Relaxed structures from a DFT study of an N dangling bond (backed by two Si) near the interface of nitrided SiO2 on Si(001)

They can include metastable forms and reference structures, such as a clean host or a free molecule. Learned potentials proposed many of the starting structures, and made any amorphous part.

A reaction's end (H6N9O79Si169, charge -1), relaxed in r2SCAN:
263
Lattice="12.1738 0 0 0 12.1738 0 0.1774 0.0424 29.7856" pbc="T T T"
O 0.752 5.75 0.14
O 7.12 2.764 0.198
O 4.872 9.85 0.18
Si 10.71 11.678 0.288
Si 1.613 0.279 0.376
Si 8.707 3.038 0.52
O 1.281 3.381 0.642
Si 4.032 5.363 0.577
Si 10.762 7.864 0.612
Si 6.381 10.37 0.606
Si 5.793 1.935 0.652
Si 8.488 6.977 0.748
Si 3.426 9.284 0.735
H 8.269 0.383 0.75
Si 9.493 1.076 1.55
Si 0.071 6.326 1.563
Si 1.363 2.189 1.774
Si 10.946 9.86 1.813
Si 4.842 3.644 1.931
Si 8.623 4.939 1.893
Si 3.755 7.287 1.879
Si 7.351 8.642 1.909
Si 6.15 0.056 1.987
Si 2.418 10.934 1.979
Si 11.525 1.811 3.021
Si 10.559 5.428 3.108
Si 1.834 6.759 3.129
Si 6.74 4.314 3.21
Si 5.555 7.923 3.247
Si 7.982 0.643 3.322
Si 3.05 2.964 3.255
Si 9.162 9.295 3.253
Si 0.586 10.314 3.255
Si 4.255 11.668 3.272
Si 9.853 7.332 4.449
Si 12.19 0.067 4.498
Si 11.066 3.613 4.508
Si 2.417 4.882 4.493
Si 7.361 2.5 4.604
Si 6.145 6.106 4.602
Si 1.247 8.515 4.589
Si 4.894 9.78 4.558
Si 3.688 1.246 4.692
Si 8.569 11.027 4.693
Si 1.817 0.617 5.946
Si 9.222 3.097 5.907
Si 0.643 4.281 5.918
Si 4.262 5.491 5.884
Si 8.022 6.726 5.874
Si 11.599 7.922 5.926
Si 3.087 9.145 5.925
Si 5.545 1.874 5.977
Si 6.712 10.374 5.953
Si 10.439 11.62 5.959
Si 6.131 0.026 7.314
Si 9.802 1.27 7.289
Si 1.255 2.47 7.291
Si 4.897 3.701 7.297
Si 8.605 4.918 7.274
Si 0.045 6.106 7.285
Si 3.689 7.31 7.276
Si 7.363 8.531 7.267
Si 11.02 9.761 7.29
Si 2.466 10.964 7.288
Si 7.979 0.632 8.639
Si 6.748 4.319 8.627
Si 5.529 7.913 8.629
Si 9.18 9.156 8.638
Si 4.292 11.582 8.647
Si 11.615 1.873 8.66
Si 3.076 3.077 8.658
Si 10.408 5.527 8.66
Si 1.868 6.717 8.654
Si 0.668 10.341 8.665
Si 12.232 0.018 9.984
Si 3.678 1.236 9.994
Si 7.363 2.472 9.965
Si 11.026 3.709 10.01
Si 2.496 4.91 10.033
Si 6.145 6.124 10.031
Si 9.786 7.345 10.028
Si 1.261 8.521 10.044
Si 4.897 9.739 9.994
Si 8.573 10.974 10.001
Si 5.524 1.858 11.301
Si 9.188 3.098 11.325
Si 6.728 10.349 11.336
Si 10.42 11.574 11.338
Si 1.866 0.609 11.37
Si 0.675 4.293 11.389
Si 4.321 5.544 11.412
Si 7.969 6.726 11.404
Si 11.599 7.939 11.413
Si 3.084 9.132 11.401
Si 9.836 1.265 12.626
Si 6.079 12.188 12.637
Si 1.307 2.448 12.72
Si 4.981 3.678 12.686
Si 8.584 4.876 12.748
Si 12.214 6.099 12.762
Si 3.708 7.362 12.834
Si 7.338 8.558 12.751
Si 10.995 9.785 12.767
Si 2.421 10.947 12.757
Si 7.957 0.666 13.857
Si 11.646 1.819 14.048
Si 3.185 3.057 14.025
Si 4.268 11.564 14.046
Si 6.768 4.255 14.116
Si 10.414 5.42 14.129
Si 9.157 9.188 14.104
Si 1.825 6.736 14.152
Si 5.566 7.983 14.203
Si 0.61 10.361 14.201
Si 8.524 11.137 15.311
Si 3.754 1.232 15.392
Si 7.407 2.365 15.366
Si 2.522 4.844 15.373
Si 9.789 7.291 15.378
Si 12.187 0.056 15.539
Si 11.042 3.572 15.497
Si 6.163 6.05 15.502
Si 1.18 8.527 15.602
Si 4.958 9.888 15.558
Si 5.755 1.288 16.633
Si 9.364 2.417 16.678
Si 0.88 3.871 16.715
Si 4.169 5.822 16.732
Si 7.935 6.972 16.727
Si 6.616 11.229 16.703
Si 10.112 12.181 16.698
Si 1.865 0.92 16.752
Si 3.186 8.893 16.809
Si 11.379 8.069 16.888
O 3.706 7.359 17.041
O 7.264 8.493 17.017
H 10.791 9.436 16.957
O 1.39 2.409 17.294
H 5.584 1.846 18.001
O 0.727 4.893 17.976
O 2.33 12.158 18.025
O 9.02 3.218 18.116
O 4.232 5.167 18.232
N 9.96 11.344 18.248
O 0.418 10.48 18.385
N 7.182 10.803 18.367
Si 7.046 9.098 18.522
N 3.011 9.49 18.453
Si 1.956 10.796 18.829
Si 8.414 6.683 19.024
O 5.572 8.714 19.023
Si 8.474 11.664 19.106
Si 11.195 7.463 19.24
Si 11.199 10.578 19.209
O 8.195 1.092 19.3
O 8.138 8.277 19.42
Si 8.382 2.695 19.516
Si 0.844 5.224 19.552
O 7.146 5.84 19.553
Si 4.077 8.738 19.612
Si 3.812 5.593 19.746
N 9.953 6.2 19.679
O 0.431 6.792 19.738
O 6.906 3.285 19.893
O 3.71 7.196 19.96
N 10.971 9.016 20.048
O 2.344 4.979 20.094
O 11.887 4.34 20.304
O 1.963 11.018 20.429
O 11.34 11.701 20.394
Si 6.549 4.729 20.554
O 8.761 11.145 20.621
Si 10.367 4.795 20.71
O 4.951 4.924 20.69
N 9.397 3.295 20.801
O 4.067 9.631 20.97
Si 10.09 11.667 21.431
Si 2.926 10.566 21.649
Si 10.746 9.006 21.786
O 7.346 4.985 21.944
O 9.83 0.892 22.097
O 9.442 8.171 22.242
Si 9.312 2.395 22.316
O 10.488 5.336 22.255
O 3.47 11.937 22.304
O 10.49 10.485 22.428
O 12.056 8.464 22.572
O 2.194 9.672 22.765
O 7.844 2.234 23.026
O 5.842 0.506 23.073
O 10.387 3.003 23.342
Si 7.057 5.634 23.398
Si 10.993 4.483 23.545
O 5.459 5.528 23.477
O 7.454 7.197 23.548
Si 4.309 0.31 23.562
O 0.428 4.437 23.615
Si 0.954 9.1 23.613
Si 8.759 8.154 23.725
Si 6.987 1.22 23.981
O 2.907 5.229 23.993
O 3.852 1.761 24.157
O 8.398 9.639 24.285
O 7.925 0.059 24.544
O 7.798 4.759 24.54
O 0.379 10.299 24.515
Si 4.376 5.422 24.641
O 1.4 7.912 24.61
Si 1.586 4.632 24.717
H 9.687 7.528 24.661
O 4.166 11.379 24.736
O 10.374 5.027 24.927
Si 8.737 10.984 25.146
O 10.291 11.442 25.068
O 6.187 1.945 25.229
Si 4.629 2.446 25.441
O 1.895 3.285 25.545
O 4.668 4.07 25.484
O 4.509 6.779 25.508
Si 8.976 4.617 25.654
Si 11.669 10.907 25.713
O 1.128 5.644 25.865
O 5.361 9.373 25.891
Si 0.889 7.21 25.98
Si 4.36 10.637 26.145
O 9.058 3.112 26.237
O 11.491 7.372 26.265
Si 5.26 7.849 26.473
O 0.358 12.035 26.472
O 2.976 9.987 26.705
O 8.36 10.742 26.689
O 6.734 7.334 26.801
O 11.28 9.828 26.837
N 3.779 2.033 26.899
O 8.704 5.627 26.862
Si 2.294 2.921 27.08
O 1.69 7.776 27.247
O 9.208 8.175 27.245
O 4.849 11.733 27.246
Si 10.806 8.38 27.324
O 10.807 1.472 27.463
Si 8.142 6.989 27.499
Si 9.397 2.238 27.577
O 1.155 2.004 27.715
Si 2.864 8.735 27.744
Si 12.25 0.82 27.754
N 8.242 1.012 27.826
H 7.276 1.315 27.818
O 4.291 7.947 27.769
Si 4.209 0.831 28.053
O 2.342 4.228 28.059
Si 8.458 11.512 28.123
O 9.53 3.301 28.809
O 11.332 8.115 28.812
O 9.915 11.25 28.813
O 2.945 0.407 28.97
O 5.348 1.452 29.011
O 7.299 10.777 28.987
O 7.933 6.782 29.071
H 5.113 5.601 29.197
O 2.568 9.197 29.246
N 0.235 0.07 29.319
Si 2.092 4.673 29.623

A reaction's end (H6N9O79Si169, charge -1), relaxed in r2SCAN:
263
Lattice="12.1738 0 0 0 12.1738 0 0.1774 0.0424 29.7856" pbc="T T T"
O 0.757 5.777 0.131
O 4.845 9.829 0.173
Si 1.595 0.279 0.336
Si 10.672 11.698 0.294
O 7.152 2.72 0.361
Si 8.741 3.066 0.523
H 7.965 0.308 0.64
Si 4.034 5.379 0.575
Si 10.763 7.889 0.596
Si 6.362 10.344 0.556
Si 5.765 1.94 0.689
O 1.283 3.424 0.659
Si 8.486 6.998 0.736
Si 3.401 9.277 0.732
Si 0.075 6.348 1.552
Si 9.787 1.261 1.714
Si 1.411 2.199 1.738
Si 10.939 9.882 1.813
Si 4.843 3.671 1.944
Si 8.622 4.967 1.886
Si 3.751 7.292 1.888
Si 7.341 8.648 1.902
Si 6.108 0.025 1.978
Si 2.403 10.945 1.964
Si 11.636 1.841 3.09
Si 10.561 5.448 3.095
Si 1.833 6.755 3.13
Si 8.024 0.625 3.223
Si 6.745 4.332 3.207
Si 5.558 7.92 3.248
Si 9.159 9.29 3.244
Si 0.588 10.304 3.25
Si 3.062 2.969 3.264
Si 4.242 11.643 3.286
Si 9.853 7.335 4.449
Si 0.03 0.032 4.529
Si 7.374 2.477 4.542
Si 11.058 3.648 4.519
Si 2.417 4.883 4.496
Si 6.148 6.109 4.609
Si 1.248 8.51 4.591
Si 4.892 9.765 4.567
Si 3.698 1.24 4.689
Si 8.574 11.034 4.662
Si 9.208 3.083 5.891
Si 0.652 4.281 5.924
Si 4.266 5.489 5.884
Si 8.025 6.728 5.876
Si 11.598 7.922 5.925
Si 3.086 9.135 5.931
Si 6.719 10.382 5.94
Si 1.833 0.62 5.956
Si 5.567 1.863 5.953
Si 10.427 11.615 5.962
Si 6.137 0.025 7.309
Si 9.803 1.271 7.289
Si 1.258 2.469 7.297
Si 4.911 3.692 7.281
Si 8.601 4.911 7.266
Si 12.214 6.106 7.286
Si 3.689 7.303 7.281
Si 7.371 8.539 7.26
Si 11.018 9.757 7.291
Si 2.469 10.958 7.291
Si 7.981 0.631 8.639
Si 6.75 4.315 8.624
Si 5.535 7.916 8.622
Si 9.18 9.154 8.641
Si 4.298 11.582 8.644
Si 11.616 1.87 8.661
Si 3.089 3.072 8.651
Si 10.404 5.518 8.656
Si 1.868 6.71 8.654
Si 0.667 10.339 8.664
Si 0.059 0.015 9.985
Si 3.682 1.234 9.993
Si 7.365 2.47 9.965
Si 11.028 3.706 10.01
Si 2.503 4.904 10.03
Si 6.149 6.124 10.024
Si 9.784 7.338 10.025
Si 1.26 8.517 10.042
Si 4.9 9.737 9.991
Si 8.576 10.973 10.002
Si 5.527 1.856 11.301
Si 9.19 3.096 11.326
Si 6.73 10.348 11.335
Si 10.421 11.572 11.34
Si 1.869 0.606 11.368
Si 0.68 4.289 11.386
Si 4.325 5.544 11.408
Si 7.97 6.723 11.403
Si 11.598 7.934 11.41
Si 3.086 9.129 11.397
Si 9.838 1.263 12.626
Si 6.081 12.187 12.637
Si 1.31 2.445 12.718
Si 4.985 3.678 12.684
Si 8.586 4.874 12.748
Si 12.217 6.096 12.76
Si 3.711 7.36 12.832
Si 7.339 8.556 12.75
Si 10.996 9.78 12.766
Si 2.424 10.943 12.753
Si 7.959 0.664 13.856
Si 11.648 1.817 14.046
Si 3.188 3.057 14.022
Si 4.27 11.561 14.044
Si 6.771 4.254 14.117
Si 10.417 5.419 14.128
Si 9.158 9.184 14.104
Si 1.828 6.736 14.15
Si 5.567 7.982 14.203
Si 0.612 10.358 14.199
Si 8.527 11.136 15.31
Si 3.757 1.231 15.388
Si 7.41 2.363 15.365
Si 2.524 4.843 15.372
Si 9.789 7.289 15.38
Si 12.189 0.052 15.536
Si 11.044 3.57 15.496
Si 6.166 6.05 15.503
Si 1.182 8.526 15.602
Si 4.96 9.887 15.559
Si 5.756 1.286 16.631
Si 1.867 0.918 16.748
Si 9.367 2.414 16.677
Si 0.881 3.87 16.714
Si 4.171 5.822 16.731
Si 7.936 6.97 16.733
Si 6.62 11.228 16.703
Si 10.115 12.179 16.698
Si 3.187 8.894 16.812
Si 11.381 8.068 16.889
H 10.794 9.436 16.948
O 3.708 7.36 17.033
O 7.262 8.49 17.019
O 1.392 2.406 17.288
H 5.582 1.847 17.997
O 0.727 4.89 17.975
O 2.335 12.155 18.017
O 9.023 3.217 18.11
O 4.231 5.167 18.228
N 9.963 11.34 18.244
O 0.421 10.481 18.382
N 7.186 10.804 18.364
Si 7.047 9.099 18.525
N 3.012 9.489 18.454
Si 1.959 10.798 18.83
Si 8.415 6.684 19.033
O 5.571 8.72 19.027
Si 8.478 11.665 19.105
Si 11.197 7.463 19.244
Si 11.203 10.577 19.21
O 8.199 1.094 19.29
O 8.14 8.28 19.42
Si 8.385 2.697 19.514
Si 0.844 5.223 19.552
O 7.146 5.842 19.558
Si 4.077 8.741 19.618
Si 3.813 5.592 19.745
N 9.955 6.202 19.68
O 0.435 6.792 19.732
O 6.907 3.287 19.882
O 3.713 7.196 19.956
N 10.976 9.016 20.048
O 2.345 4.978 20.089
O 11.887 4.343 20.304
O 1.969 11.029 20.426
O 11.343 11.702 20.389
Si 6.55 4.726 20.556
O 8.766 11.145 20.617
Si 10.368 4.794 20.717
O 4.95 4.92 20.684
N 9.398 3.297 20.798
O 4.062 9.633 20.975
Si 10.094 11.668 21.43
Si 2.924 10.576 21.655
Si 10.747 9.004 21.79
O 7.337 4.978 21.948
O 9.838 0.896 22.085
O 9.443 8.167 22.233
Si 9.31 2.394 22.316
O 10.486 5.336 22.258
O 3.468 11.942 22.315
O 10.496 10.486 22.424
O 12.055 8.466 22.58
O 2.182 9.685 22.764
O 7.841 2.231 23.01
O 5.838 0.508 23.072
O 10.386 3.002 23.337
Si 7.047 5.633 23.402
O 5.446 5.532 23.475
O 7.443 7.199 23.529
Si 4.308 0.318 23.573
O 0.417 4.44 23.624
Si 10.981 4.483 23.557
Si 0.952 9.105 23.622
Si 8.749 8.154 23.714
Si 6.988 1.222 23.979
O 2.894 5.232 24.004
O 3.848 1.769 24.165
O 8.395 9.643 24.257
O 7.924 0.056 24.527
O 7.784 4.764 24.543
O 0.381 10.291 24.543
Si 4.368 5.427 24.646
O 1.415 7.909 24.601
Si 1.574 4.633 24.728
H 9.669 7.523 24.654
O 4.166 11.39 24.751
O 10.353 5.022 24.934
O 10.289 11.439 25.049
Si 8.732 10.982 25.137
O 6.189 1.969 25.204
Si 4.641 2.454 25.444
O 4.659 4.079 25.493
O 4.502 6.787 25.51
O 1.88 3.287 25.557
Si 8.957 4.59 25.666
Si 11.658 10.924 25.722
O 1.11 5.649 25.871
O 5.356 9.379 25.901
Si 0.888 7.219 25.97
O 9.026 3.093 26.231
O 11.491 7.413 26.24
Si 4.365 10.651 26.162
Si 5.255 7.855 26.476
O 0.339 12.06 26.477
O 2.978 10 26.721
O 8.37 10.698 26.67
O 6.727 7.335 26.806
N 3.786 2.038 26.9
O 8.689 5.618 26.865
O 11.263 9.86 26.864
Si 2.302 2.92 27.083
O 1.687 7.78 27.241
O 9.208 8.164 27.246
Si 10.799 8.399 27.316
O 4.857 11.74 27.266
O 10.828 1.577 27.449
Si 8.138 6.984 27.492
Si 9.303 2.167 27.574
Si 12.22 0.867 27.745
Si 2.858 8.738 27.742
O 1.187 1.998 27.752
O 4.284 7.949 27.775
N 8.207 0.982 27.851
Si 4.215 0.841 28.06
O 2.348 4.237 28.058
Si 8.417 11.545 28.074
O 9.476 3.287 28.799
O 11.337 8.113 28.801
O 2.933 0.364 28.947
O 9.848 11.215 28.899
O 7.293 10.705 28.953
O 5.26 1.509 29.082
O 7.928 6.788 29.07
H 5.134 5.619 29.211
N 0.193 0.1 29.324
O 2.542 9.176 29.252
Si 2.097 4.699 29.609
H 8.118 0.695 29.736

A reaction's end (H6N9O79Si169, charge -1), relaxed in HSE06:
263
Lattice="12.1738 0 0 0 12.1738 0 0.1774 0.0424 29.7856" pbc="T T T"
O 7.112 2.779 0.224
O 0.741 5.735 0.172
O 4.885 9.837 0.206
Si 10.708 11.692 0.3
Si 1.61 0.29 0.39
Si 8.7 3.042 0.536
Si 4.019 5.357 0.606
Si 10.763 7.869 0.635
Si 6.389 10.369 0.624
Si 5.793 1.937 0.668
O 1.279 3.372 0.671
Si 3.435 9.278 0.747
H 8.24 0.392 0.754
Si 8.497 6.974 0.772
Si 9.47 1.073 1.554
Si 0.067 6.324 1.586
Si 1.358 2.184 1.804
Si 10.947 9.871 1.825
Si 8.624 4.936 1.915
Si 3.752 7.285 1.9
Si 7.354 8.64 1.924
Si 6.152 0.057 2.001
Si 4.841 3.641 1.952
Si 2.418 10.932 1.982
Si 11.514 1.805 3.032
Si 10.561 5.426 3.125
Si 1.832 6.759 3.148
Si 6.739 4.313 3.226
Si 7.982 0.639 3.335
Si 3.05 2.96 3.275
Si 5.557 7.921 3.261
Si 9.166 9.296 3.263
Si 0.589 10.315 3.265
Si 4.253 11.668 3.279
Si 12.193 0.067 4.508
Si 11.072 3.609 4.52
Si 2.419 4.881 4.505
Si 9.856 7.332 4.456
Si 7.364 2.499 4.614
Si 6.147 6.105 4.614
Si 1.247 8.517 4.6
Si 4.895 9.78 4.564
Si 3.691 1.242 4.705
Si 8.572 11.024 4.704
Si 9.225 3.097 5.914
Si 0.647 4.278 5.927
Si 4.264 5.489 5.892
Si 8.026 6.726 5.88
Si 11.599 7.922 5.933
Si 3.09 9.143 5.93
Si 1.819 0.614 5.955
Si 5.548 1.87 5.985
Si 6.712 10.372 5.959
Si 10.443 11.617 5.966
Si 6.135 0.023 7.319
Si 9.806 1.269 7.293
Si 1.259 2.468 7.297
Si 4.899 3.699 7.301
Si 8.607 4.917 7.279
Si 0.046 6.105 7.289
Si 3.691 7.309 7.28
Si 7.365 8.53 7.27
Si 11.022 9.759 7.295
Si 2.469 10.961 7.293
Si 7.984 0.63 8.641
Si 6.751 4.317 8.628
Si 5.532 7.911 8.63
Si 9.181 9.153 8.639
Si 4.295 11.579 8.649
Si 11.618 1.871 8.662
Si 3.08 3.074 8.661
Si 10.41 5.525 8.661
Si 1.87 6.714 8.654
Si 0.672 10.337 8.666
Si 0.063 0.015 9.981
Si 3.682 1.234 9.993
Si 7.367 2.47 9.963
Si 11.03 3.707 10.008
Si 2.5 4.908 10.032
Si 6.147 6.121 10.029
Si 9.787 7.343 10.026
Si 1.263 8.516 10.042
Si 4.9 9.736 9.992
Si 8.576 10.972 9.999
Si 5.529 1.855 11.296
Si 9.192 3.097 11.32
Si 6.731 10.347 11.33
Si 10.424 11.57 11.331
Si 1.871 0.605 11.365
Si 0.678 4.291 11.385
Si 4.323 5.541 11.409
Si 7.972 6.723 11.4
Si 11.601 7.935 11.407
Si 3.087 9.128 11.396
Si 9.84 1.261 12.613
Si 6.083 12.185 12.63
Si 1.313 2.445 12.711
Si 4.987 3.675 12.678
Si 8.588 4.874 12.743
Si 7.341 8.556 12.742
Si 2.425 10.942 12.747
Si 12.215 6.097 12.756
Si 3.711 7.359 12.828
Si 11 9.781 12.758
Si 7.964 0.661 13.843
Si 11.649 1.814 14.031
Si 3.19 3.052 14.014
Si 4.273 11.557 14.034
Si 6.773 4.251 14.108
Si 10.416 5.418 14.124
Si 1.827 6.735 14.143
Si 9.163 9.183 14.091
Si 5.57 7.98 14.192
Si 0.614 10.356 14.189
Si 7.413 2.356 15.35
Si 8.535 11.134 15.293
Si 3.759 1.224 15.377
Si 2.523 4.841 15.358
Si 9.789 7.293 15.371
Si 12.192 0.053 15.519
Si 11.045 3.563 15.48
Si 6.167 6.051 15.488
Si 4.964 9.882 15.545
Si 1.183 8.526 15.593
Si 5.763 1.273 16.608
Si 1.867 0.915 16.736
Si 9.369 2.405 16.661
Si 0.882 3.861 16.696
Si 4.171 5.825 16.711
Si 7.932 6.976 16.719
Si 6.629 11.219 16.679
Si 10.12 12.179 16.679
Si 3.191 8.894 16.799
Si 11.378 8.08 16.877
H 10.795 9.451 16.936
O 3.71 7.361 17.014
O 7.249 8.487 17.011
O 1.393 2.402 17.27
H 5.59 1.829 17.976
O 0.724 4.88 17.957
O 2.326 12.151 18.006
O 9.03 3.207 18.096
O 4.232 5.171 18.208
N 9.972 11.348 18.23
N 7.198 10.804 18.341
N 3.017 9.49 18.443
O 0.425 10.467 18.384
Si 7.047 9.102 18.512
Si 1.962 10.795 18.821
Si 8.416 6.684 19.015
O 5.574 8.743 19.03
Si 8.484 11.669 19.08
Si 11.191 7.465 19.228
Si 11.202 10.574 19.195
O 8.204 1.095 19.276
O 8.134 8.275 19.405
Si 8.39 2.696 19.497
Si 0.843 5.223 19.527
O 7.16 5.832 19.548
Si 4.078 8.741 19.606
Si 3.816 5.593 19.721
N 9.956 6.204 19.666
O 0.428 6.789 19.706
O 6.914 3.284 19.874
O 3.725 7.194 19.936
N 10.965 9.015 20.038
O 2.345 4.988 20.066
O 11.888 4.344 20.282
O 1.979 11.029 20.417
O 11.348 11.696 20.376
Si 6.552 4.724 20.541
O 8.77 11.153 20.594
Si 10.372 4.796 20.697
O 4.954 4.919 20.66
N 9.396 3.302 20.787
O 4.051 9.614 20.974
Si 10.095 11.674 21.405
Si 2.92 10.563 21.648
Si 10.735 9.017 21.776
O 7.329 4.976 21.94
O 9.841 0.902 22.06
O 10.504 5.327 22.241
O 9.433 8.19 22.241
Si 9.314 2.396 22.299
O 3.473 11.922 22.315
O 10.481 10.497 22.409
O 12.041 8.483 22.569
O 2.171 9.68 22.759
O 7.853 2.218 23.016
O 5.837 0.507 23.068
O 10.389 2.999 23.325
Si 7.049 5.635 23.39
Si 10.991 4.477 23.539
O 5.452 5.541 23.469
O 7.457 7.193 23.536
Si 4.311 0.298 23.57
O 0.424 4.434 23.635
Si 0.934 9.115 23.614
Si 8.751 8.162 23.722
Si 6.985 1.217 23.973
O 2.903 5.243 24.002
O 3.844 1.741 24.17
O 8.38 9.638 24.298
O 7.912 0.055 24.546
O 7.785 4.761 24.535
O 0.367 10.315 24.517
Si 4.378 5.425 24.639
O 1.365 7.928 24.615
Si 1.587 4.643 24.728
H 9.684 7.54 24.654
O 4.186 11.367 24.743
O 10.354 5.022 24.911
O 10.274 11.43 25.076
O 6.182 1.946 25.214
Si 8.72 10.983 25.157
Si 4.627 2.443 25.44
O 4.67 4.065 25.465
O 4.53 6.772 25.515
O 1.906 3.305 25.561
Si 8.962 4.62 25.65
Si 11.652 10.904 25.721
O 1.134 5.661 25.87
O 5.358 9.37 25.92
Si 0.876 7.222 25.988
Si 4.362 10.639 26.161
O 9.053 3.126 26.253
O 11.48 7.357 26.29
Si 5.256 7.845 26.491
O 0.326 12.03 26.491
O 2.981 9.992 26.72
O 8.349 10.762 26.703
O 8.687 5.635 26.849
O 6.724 7.339 26.85
O 11.273 9.812 26.834
N 3.786 2.048 26.909
Si 2.297 2.927 27.092
O 1.673 7.802 27.248
O 9.201 8.171 27.256
Si 10.797 8.373 27.34
O 4.832 11.745 27.257
O 10.809 1.501 27.481
Si 8.14 6.986 27.517
Si 9.395 2.255 27.593
O 1.159 1.995 27.702
Si 12.242 0.829 27.765
N 8.246 1.026 27.845
H 7.281 1.327 27.846
O 4.27 7.932 27.771
Si 2.859 8.739 27.751
Si 4.206 0.845 28.067
O 2.333 4.218 28.09
Si 8.46 11.525 28.14
O 9.52 3.312 28.828
O 11.311 8.119 28.832
O 9.919 11.265 28.821
O 2.944 0.435 28.991
O 5.345 1.459 29.027
O 7.311 10.784 29.011
O 7.965 6.765 29.089
H 5.095 5.601 29.225
N 0.23 0.09 29.335
O 2.581 9.193 29.257
Si 2.081 4.663 29.652
